Relaxed structures: Fm-3m HfN(100) on P-4m2 InGaP2(112) [zincblende (110)]

9 cells of HfN(100) on 2 of InGaP2(112), with [011] along [20-1]; the film is strained by +2.4% and −3.7% in the plane and +0.4% along its normal. The learned potential PET-MAD placed the film on the substrate, for up to three pairs of terminations. DFT then relaxed up to 6 Å on each side of the interface, with the rest of the substrate held and the rest of the film rigid, and the same atoms of each slab alone.

The interface (22 Ga, 54 Hf, 22 In, 54 N and 44 P atoms), relaxed in r2SCAN+rVV10:
196
Lattice="5.6352 8.0219 0 -5.6352 8.0219 0 0 0 48" pbc="T T F"
P -1.456 9.679 6.762
P 4.179 9.679 6.762
P -1.682 5.893 6.917
P 3.953 5.893 6.917
In -0.378 3.819 7.425
In -0.378 11.841 7.425
Ga -0.401 7.747 7.49
Ga 5.234 7.747 7.49
In -2.817 9.8 8.938
In 2.818 9.8 8.938
Ga -2.827 5.791 9.014
Ga 2.808 5.791 9.014
P -4.233 7.706 8.981
P 1.402 7.706 8.981
P 1.413 3.874 9.158
P 1.413 11.896 9.158
P -1.415 5.732 10.961
P -1.415 13.754 10.961
Ga -0.019 3.798 11.082
In -0.017 7.838 11.086
P -1.452 9.914 11.111
P 4.183 9.914 11.111
Ga -0.019 11.82 11.082
In -0.017 15.859 11.086
P 1.409 3.742 12.977
P 1.409 11.764 12.977
In -2.818 5.833 13.061
In 2.818 5.833 13.061
P -4.226 7.925 13.146
P 1.409 7.925 13.146
Ga -2.818 9.844 13.061
Ga 2.818 9.844 13.061
P -1.409 9.784 14.982
P 4.226 9.784 14.982
In 0 3.854 15.067
Ga 0 7.865 15.067
In 0 11.876 15.067
Ga 0 15.887 15.067
P -1.409 5.945 15.152
P -1.409 13.967 15.152
P -4.226 7.805 16.987
P 1.409 7.805 16.987
Ga -2.818 5.886 17.072
Ga 2.818 5.885 17.072
In -2.818 9.896 17.072
In 2.818 9.896 17.072
P 1.409 3.966 17.157
P 1.409 11.988 17.157
P -1.409 5.826 18.992
P -1.409 13.848 18.992
Ga 0 3.906 19.077
In 0 7.917 19.077
Ga 0 11.928 19.077
In 0 15.939 19.077
P -1.409 10.009 19.162
P 4.226 10.009 19.162
P 1.409 3.846 20.998
P 1.409 11.868 20.998
In -2.818 5.938 21.083
In 2.818 5.938 21.083
Ga -2.818 9.949 21.083
Ga 2.818 9.949 21.083
P -4.226 8.029 21.168
P 1.409 8.029 21.168
Ga -0.052 7.957 23.031
P -1.44 9.876 23.035
P 4.202 9.902 23.012
In 0.025 3.939 23.106
Ga 5.612 7.992 23.061
In -0.014 11.954 23.074
P -1.416 6.022 23.191
P 4.246 6.046 23.182
P 1.415 7.88 24.868
P -4.268 7.915 24.962
Ga -2.863 6.021 25.094
Ga 2.817 5.97 25.078
In 2.784 9.992 25.114
P 1.468 4.038 25.173
In -2.759 9.933 25.219
P 1.376 12.117 25.175
P -1.365 2.164 27.142
Ga 0.091 4.127 27.105
P -1.575 5.936 27.072
In 0.278 7.763 27.056
In -5.55 7.971 27.121
P 3.851 6.155 27.246
Ga 0.111 12.044 27.169
P -1.302 10.101 27.344
Hf 2.422 7.041 29.463
Hf -0.689 13.325 29.545
Hf -1.94 6.157 29.654
Hf -0.068 8.863 29.722
Hf 4.296 9.751 29.663
Hf -2.532 10.615 29.697
Hf 0.582 4.367 29.843
Hf 1.774 11.567 29.774
N 0.892 2.16 29.928
N -1.648 3.957 29.948
N 2.747 4.808 29.918
Hf -4.431 7.969 29.866
N -2.276 8.357 29.918
N 2.122 9.312 29.876
N 1.514 13.782 29.926
N 0.241 6.561 29.96
N 4.567 7.533 29.969
N -0.387 11.094 30.014
N -1.951 6.169 32.044
N 2.417 7.061 32.039
N -0.064 8.846 32.01
N 4.309 9.744 32.036
N -2.579 10.626 32.018
N 1.8 11.521 31.998
N -0.697 13.313 32.02
Hf -1.643 3.949 32.147
N 0.558 4.388 32.062
Hf 2.762 4.851 32.13
Hf 0.244 6.617 32.126
Hf 4.593 7.5 32.116
N -4.468 7.953 32.054
Hf 2.123 9.279 32.11
Hf -0.397 11.094 32.141
Hf 1.49 13.757 32.141
Hf 0.871 2.158 32.151
Hf -2.252 8.393 32.153
Hf 0.554 4.386 34.349
Hf -4.461 7.957 34.342
Hf -0.081 8.847 34.345
Hf -2.57 10.628 34.349
Hf 1.803 11.524 34.339
N 0.859 2.16 34.441
N -1.638 3.946 34.434
N 2.744 4.843 34.428
Hf -1.952 6.173 34.359
N 0.245 6.62 34.43
Hf 2.43 7.067 34.372
N 4.617 7.508 34.425
N -2.267 8.398 34.437
N 2.111 9.286 34.418
Hf 4.297 9.74 34.354
N -0.383 11.077 34.436
Hf -0.705 13.299 34.366
N 1.486 13.75 34.436
Hf 0.864 2.163 36.653
Hf -1.641 3.946 36.653
N 0.551 4.391 36.653
Hf 2.742 4.837 36.653
N -1.953 6.174 36.653
Hf 0.238 6.62 36.653
N 2.429 7.065 36.653
Hf 4.621 7.511 36.653
N -4.458 7.957 36.653
Hf -2.267 8.402 36.653
N -0.075 8.848 36.653
Hf 2.116 9.293 36.653
N 4.308 9.739 36.653
N -2.58 10.63 36.653
Hf -0.388 11.076 36.653
N 1.803 11.522 36.653
N -0.701 13.305 36.653
Hf 1.49 13.75 36.653
N 0.862 2.162 38.927
N -1.642 3.945 38.927
Hf 0.55 4.391 38.906
N 2.741 4.836 38.927
Hf -1.955 6.173 38.906
N 0.236 6.619 38.927
Hf 2.428 7.065 38.906
N 4.619 7.51 38.927
Hf -4.459 7.956 38.906
N -2.268 8.402 38.927
Hf -0.076 8.847 38.906
N 2.115 9.293 38.927
Hf 4.307 9.739 38.906
Hf -2.581 10.63 38.906
N -0.39 11.076 38.927
Hf 1.802 11.521 38.906
Hf -0.702 13.304 38.906
N 1.488 13.749 38.927
Hf 0.86 2.163 41.071
Hf -1.645 3.946 41.071
Hf 2.738 4.837 41.071
Hf 0.234 6.62 41.071
Hf 4.617 7.511 41.071
Hf -2.271 8.403 41.071
Hf 2.112 9.294 41.071
Hf -0.392 11.076 41.071
Hf 1.486 13.751 41.071
N 0.546 4.391 41.271
N -1.958 6.173 41.271
N 2.425 7.064 41.271
N -4.463 7.956 41.271
N -0.08 8.847 41.271
N 4.303 9.738 41.271
N -2.584 10.63 41.271
N 1.799 11.521 41.271
N -0.706 13.304 41.271

The strained slab of Fm-3m HfN(100) alone (54 Hf and 54 N atoms), relaxed in r2SCAN+rVV10:
108
Lattice="5.6352 8.0219 0 -5.6352 8.0219 0 0 0 25.6" pbc="T T F"
N 0.861 2.166 7.086
N -1.644 3.949 7.086
N 2.739 4.84 7.086
N 0.235 6.622 7.086
N 4.617 7.514 7.086
N -2.27 8.405 7.086
N 2.113 9.296 7.086
N -0.392 11.079 7.086
N 1.487 13.753 7.086
Hf 0.548 4.394 7.252
Hf -1.957 6.177 7.252
Hf 2.426 7.068 7.252
Hf -4.461 7.96 7.252
Hf -0.078 8.851 7.252
Hf 4.304 9.742 7.252
Hf -2.583 10.633 7.252
Hf 1.8 11.525 7.252
Hf -0.705 13.307 7.252
N 0.548 4.394 9.345
N -1.957 6.177 9.345
N 2.426 7.068 9.345
N -4.462 7.96 9.345
N -0.079 8.851 9.345
N 4.304 9.742 9.345
N -2.583 10.634 9.345
N 1.8 11.525 9.345
N -0.705 13.307 9.345
Hf 0.861 2.166 9.464
Hf -1.644 3.949 9.464
Hf 2.739 4.84 9.464
Hf 0.235 6.623 9.464
Hf 4.617 7.514 9.464
Hf -2.27 8.405 9.464
Hf 2.113 9.296 9.464
Hf -0.392 11.079 9.464
Hf 1.487 13.753 9.464
Hf 0.548 4.394 11.618
Hf -1.957 6.177 11.618
Hf 2.426 7.068 11.618
Hf -4.462 7.96 11.618
Hf -0.079 8.851 11.618
Hf 4.304 9.742 11.618
Hf -2.583 10.633 11.618
Hf 1.8 11.525 11.618
Hf -0.705 13.307 11.618
N 0.861 2.166 11.733
N -1.644 3.949 11.733
N 2.739 4.84 11.733
N 0.234 6.622 11.733
N 4.617 7.514 11.733
N -2.27 8.405 11.733
N 2.113 9.296 11.733
N -0.392 11.079 11.733
N 1.487 13.753 11.733
Hf 0.86 2.166 13.925
Hf -1.644 3.949 13.925
N 0.547 4.394 13.925
Hf 2.739 4.84 13.925
N -1.957 6.177 13.925
Hf 0.234 6.623 13.925
N 2.426 7.068 13.925
Hf 4.617 7.514 13.925
N -4.462 7.96 13.925
Hf -2.27 8.405 13.925
N -0.079 8.851 13.925
Hf 2.113 9.296 13.925
N 4.304 9.742 13.925
N -2.583 10.633 13.925
Hf -0.392 11.079 13.925
N 1.8 11.525 13.925
N -0.705 13.307 13.925
Hf 1.487 13.753 13.925
N 0.859 2.165 16.199
N -1.646 3.948 16.199
Hf 0.546 4.394 16.178
N 2.737 4.839 16.199
Hf -1.958 6.176 16.178
N 0.233 6.622 16.199
Hf 2.425 7.068 16.178
N 4.615 7.513 16.199
Hf -4.463 7.959 16.178
N -2.272 8.405 16.199
Hf -0.08 8.85 16.178
N 2.111 9.296 16.199
Hf 4.303 9.742 16.178
Hf -2.584 10.633 16.178
N -0.394 11.079 16.199
Hf 1.799 11.524 16.178
Hf -0.706 13.307 16.178
N 1.485 13.752 16.199
Hf 0.856 2.166 18.343
Hf -1.648 3.949 18.343
Hf 2.735 4.84 18.343
Hf 0.23 6.623 18.343
Hf 4.613 7.514 18.343
Hf -2.274 8.406 18.343
Hf 2.109 9.297 18.343
Hf -0.396 11.079 18.343
Hf 1.482 13.754 18.343
N 0.543 4.394 18.544
N -1.962 6.176 18.544
N 2.421 7.067 18.544
N -4.466 7.959 18.544
N -0.083 8.85 18.544
N 4.3 9.741 18.544
N -2.588 10.633 18.544
N 1.795 11.524 18.544
N -0.709 13.307 18.544
